Relaxed structures: TiN(001) on V2C(110) (ζ-Fe2N structure)

The metal film is strained to fit the substrate, and the learned potential PET-MAD placed it. DFT then relaxed the substrate's upper half and the film's two nearest planes, with the rest of the film rigid.

The substrate's slab alone (36 C and 72 V atoms), relaxed in r2SCAN+rVV10:
108
Lattice="-7.2856 4.994 0 -7.2856 -9.988 0 0 0 28.6682" pbc="T T F"
V -14.273 -4.635 5.5
V -6.988 -4.635 5.5
V -10.632 -2.856 5.5
V -3.346 -2.856 5.5
V -6.988 0.359 5.5
V -3.346 2.138 5.5
C -6.268 -6.311 5.989
C -9.911 -6.175 5.989
C -6.268 -1.317 5.989
C -9.911 -1.181 5.989
C -2.626 -1.181 5.989
C -6.268 3.677 5.989
V -8.106 -7.029 6.362
V -11.749 -5.457 6.363
V -4.463 -5.456 6.363
V -8.106 -2.035 6.362
V -4.463 -0.462 6.363
V -8.106 2.959 6.362
C -7.427 -8.739 7.144
V -9.254 -4.608 7.074
C -11.069 -3.746 7.144
C -7.427 -3.745 7.144
C -3.784 -3.746 7.144
V -12.897 -2.884 7.074
V -5.611 -2.884 7.074
V -9.254 0.386 7.074
V -1.968 0.386 7.074
C -7.427 1.249 7.144
C -3.784 1.248 7.144
V -5.611 2.11 7.074
V -10.301 -7.07 7.968
V -13.944 -5.416 7.967
V -6.658 -5.416 7.967
V -10.301 -2.076 7.968
V -3.015 -2.076 7.968
V -6.658 -0.422 7.967
V -7.798 -7.873 8.883
V -11.441 -4.612 8.883
V -4.155 -4.612 8.883
V -7.798 -2.879 8.883
V -4.155 0.382 8.883
V -7.798 2.115 8.883
V -5.213 -7.112 9.702
V -8.856 -5.373 9.702
V -5.213 -2.118 9.702
V -8.856 -0.379 9.702
V -1.571 -0.379 9.702
V -5.213 2.876 9.702
C -10.691 -6.242 9.756
C -7.049 -6.242 9.756
C -10.691 -1.248 9.756
C -7.049 -1.248 9.756
C -3.406 -1.248 9.756
C -7.048 3.746 9.756
C -8.19 -8.748 10.649
C -8.201 -3.753 10.643
C -8.195 1.239 10.646
V -10.015 -7.868 10.712
V -13.655 -4.621 10.712
V -6.379 -4.605 10.669
C -11.834 -3.741 10.653
C -4.55 -3.732 10.657
V -10.02 -2.881 10.697
V -2.732 -2.867 10.709
V -6.374 0.379 10.712
C -4.548 1.257 10.655
V -7.427 -7.119 11.511
V -11.074 -5.383 11.532
V -7.455 -2.111 11.508
V -11.058 -0.377 11.51
V -3.796 -0.385 11.532
V -7.434 2.871 11.52
V -8.582 -4.61 12.426
V -8.618 0.44 12.438
V -1.292 0.397 12.429
V -4.926 2.082 12.448
V -4.939 -2.953 12.473
V -12.194 -2.941 12.455
V -5.986 -5.407 13.178
C -11.443 -1.251 13.247
C -7.845 -1.207 13.232
V -9.622 -7.141 13.342
C -11.437 -6.243 13.29
C -7.843 -6.25 13.297
V -9.627 -2.129 13.329
V -2.353 -2.105 13.346
C -4.184 -1.262 13.292
V -5.989 -0.391 13.31
C -7.803 3.731 13.255
V -13.252 -5.383 13.366
V -7.112 -7.936 14.048
V -7.148 -2.904 13.979
V -3.48 0.463 14.032
V -7.153 2.014 14.043
V -10.732 -4.559 14.108
V -3.557 -4.535 14.077
C -8.935 -8.707 14.391
C -12.568 -3.795 14.431
C -8.928 -3.702 14.368
C -5.334 1.171 14.409
C -9.008 1.3 14.408
C -5.459 -3.928 14.47
V -7.611 -5.142 14.895
V -4.723 -2.195 14.9
V -11.884 -2.098 14.906
V -8.276 -0.366 14.905
V -0.922 -0.373 14.899
V -4.619 2.84 14.919

The substrate's slab alone (36 C and 72 V atoms), relaxed in r2SCAN+rVV10:
108
Lattice="-7.2856 4.994 0 -7.2856 -9.988 0 0 0 28.6682" pbc="T T F"
V -14.273 -4.635 5.5
V -6.988 -4.635 5.5
V -10.632 -2.856 5.5
V -3.346 -2.856 5.5
V -6.988 0.359 5.5
V -3.346 2.138 5.5
C -6.268 -6.311 5.989
C -9.911 -6.175 5.989
C -6.268 -1.317 5.989
C -9.911 -1.181 5.989
C -2.626 -1.181 5.989
C -6.268 3.677 5.989
V -8.106 -7.029 6.362
V -11.749 -5.457 6.363
V -4.463 -5.456 6.363
V -8.106 -2.035 6.362
V -4.463 -0.462 6.363
V -8.106 2.959 6.362
C -7.427 -8.739 7.144
V -9.254 -4.608 7.074
C -11.069 -3.746 7.144
C -7.427 -3.745 7.144
C -3.784 -3.746 7.144
V -12.897 -2.884 7.074
V -5.611 -2.884 7.074
V -9.254 0.386 7.074
V -1.968 0.386 7.074
C -7.427 1.249 7.144
C -3.784 1.248 7.144
V -5.611 2.11 7.074
V -10.301 -7.07 7.968
V -13.944 -5.416 7.967
V -6.658 -5.416 7.967
V -10.301 -2.076 7.968
V -3.015 -2.076 7.968
V -6.658 -0.422 7.967
V -7.798 -7.873 8.883
V -11.441 -4.612 8.883
V -4.155 -4.612 8.883
V -7.798 -2.879 8.883
V -4.155 0.382 8.883
V -7.798 2.115 8.883
V -5.213 -7.112 9.702
V -8.856 -5.373 9.702
V -5.213 -2.118 9.702
V -8.856 -0.379 9.702
V -1.571 -0.379 9.702
V -5.213 2.876 9.702
C -10.691 -6.242 9.756
C -7.049 -6.242 9.756
C -10.691 -1.248 9.756
C -7.049 -1.248 9.756
C -3.406 -1.248 9.756
C -7.048 3.746 9.756
C -8.194 -8.751 10.649
C -8.194 -3.757 10.649
C -11.836 -3.735 10.649
C -4.551 -3.735 10.649
C -8.194 1.237 10.649
C -4.551 1.259 10.649
V -10.016 -7.867 10.708
V -13.659 -4.618 10.709
V -6.374 -4.618 10.709
V -10.016 -2.873 10.708
V -2.731 -2.873 10.708
V -6.373 0.376 10.709
V -7.437 -7.114 11.519
V -11.079 -5.371 11.519
V -7.437 -2.12 11.519
V -11.079 -0.377 11.519
V -3.793 -0.377 11.519
V -7.437 2.874 11.519
V -8.578 -4.577 12.439
V -12.219 -2.915 12.439
V -4.933 -2.915 12.439
V -8.578 0.417 12.439
V -1.292 0.417 12.439
V -4.933 2.079 12.439
V -9.626 -7.105 13.333
C -11.451 -6.239 13.259
C -7.809 -6.246 13.259
V -13.268 -5.382 13.33
V -5.983 -5.382 13.33
V -9.626 -2.111 13.333
V -2.34 -2.111 13.333
C -7.809 -1.252 13.259
C -11.451 -1.245 13.259
C -4.166 -1.245 13.259
V -5.983 -0.388 13.33
C -7.809 3.742 13.259
V -7.123 -7.956 14.037
V -10.766 -4.532 14.04
V -3.48 -4.532 14.04
V -7.123 -2.962 14.037
V -3.48 0.462 14.04
V -7.123 2.032 14.037
C -8.961 -8.673 14.416
C -12.604 -3.815 14.416
C -5.318 -3.815 14.416
C -8.961 -3.679 14.416
C -5.318 1.179 14.416
C -8.961 1.315 14.416
V -8.24 -5.354 14.904
V -11.883 -2.14 14.903
V -4.597 -2.14 14.903
V -8.24 -0.36 14.904
V -0.954 -0.36 14.904
V -4.597 2.854 14.903

The strained film alone (48 N and 48 Ti atoms), relaxed in r2SCAN+rVV10:
96
Lattice="-7.2856 4.994 0 -7.2856 -9.988 0 0 0 28.6682" pbc="T T F"
N -6.565 -8.941 17.116
N -8.993 -7.276 17.116
N -4.743 -6.444 17.116
N -11.422 -5.612 17.116
N -7.172 -4.779 17.116
N -2.922 -3.947 17.116
N -9.601 -3.115 17.116
N -5.351 -2.282 17.116
N -1.101 -1.45 17.116
N -7.779 -0.618 17.116
N -3.529 0.215 17.116
N -5.958 1.879 17.116
Ti -6.868 -6.86 17.265
Ti -9.297 -5.196 17.265
Ti -5.047 -4.363 17.265
Ti -11.725 -3.531 17.265
Ti -7.475 -2.698 17.265
Ti -3.225 -1.866 17.265
Ti -9.904 -1.034 17.265
Ti -5.654 -0.201 17.265
Ti -1.404 0.631 17.265
Ti -8.082 1.463 17.265
Ti -3.833 2.296 17.265
Ti -6.261 3.96 17.265
N -6.868 -6.86 19.244
N -9.297 -5.195 19.244
N -5.047 -4.363 19.244
N -11.725 -3.531 19.244
N -7.475 -2.698 19.244
N -3.225 -1.866 19.244
N -9.904 -1.034 19.244
N -5.654 -0.201 19.244
N -1.404 0.631 19.244
N -8.082 1.463 19.244
N -3.833 2.296 19.244
N -6.261 3.96 19.244
Ti -6.565 -8.941 19.265
Ti -8.993 -7.276 19.265
Ti -4.743 -6.444 19.265
Ti -11.422 -5.611 19.265
Ti -7.172 -4.779 19.265
Ti -2.922 -3.947 19.265
Ti -9.6 -3.114 19.265
Ti -5.35 -2.282 19.265
Ti -1.1 -1.45 19.265
Ti -7.779 -0.617 19.265
Ti -3.529 0.215 19.265
Ti -5.958 1.88 19.265
N -6.565 -8.941 21.365
N -8.994 -7.277 21.365
Ti -6.869 -6.861 21.365
N -4.744 -6.444 21.365
N -11.422 -5.612 21.365
Ti -9.298 -5.196 21.365
N -7.173 -4.78 21.365
Ti -5.048 -4.364 21.365
N -2.923 -3.947 21.365
Ti -11.726 -3.531 21.365
N -9.601 -3.115 21.365
Ti -7.476 -2.699 21.365
N -5.351 -2.283 21.365
Ti -3.226 -1.867 21.365
N -1.101 -1.45 21.365
Ti -9.905 -1.034 21.365
N -7.78 -0.618 21.365
Ti -5.655 -0.202 21.365
N -3.53 0.214 21.365
Ti -1.405 0.63 21.365
Ti -8.083 1.463 21.365
N -5.958 1.879 21.365
Ti -3.833 2.295 21.365
Ti -6.262 3.96 21.365
Ti -6.565 -8.941 23.477
Ti -8.994 -7.277 23.477
N -6.869 -6.861 23.477
Ti -4.744 -6.444 23.477
Ti -11.422 -5.612 23.477
N -9.298 -5.196 23.477
Ti -7.173 -4.78 23.477
N -5.048 -4.364 23.477
Ti -2.923 -3.947 23.477
N -11.726 -3.531 23.477
Ti -9.601 -3.115 23.477
N -7.476 -2.699 23.477
Ti -5.351 -2.283 23.477
N -3.226 -1.867 23.477
Ti -1.101 -1.45 23.477
N -9.905 -1.034 23.477
Ti -7.78 -0.618 23.477
N -5.655 -0.202 23.477
Ti -3.53 0.214 23.477
N -1.405 0.63 23.477
N -8.083 1.463 23.477
Ti -5.958 1.879 23.477
N -3.833 2.295 23.477
N -6.262 3.96 23.477
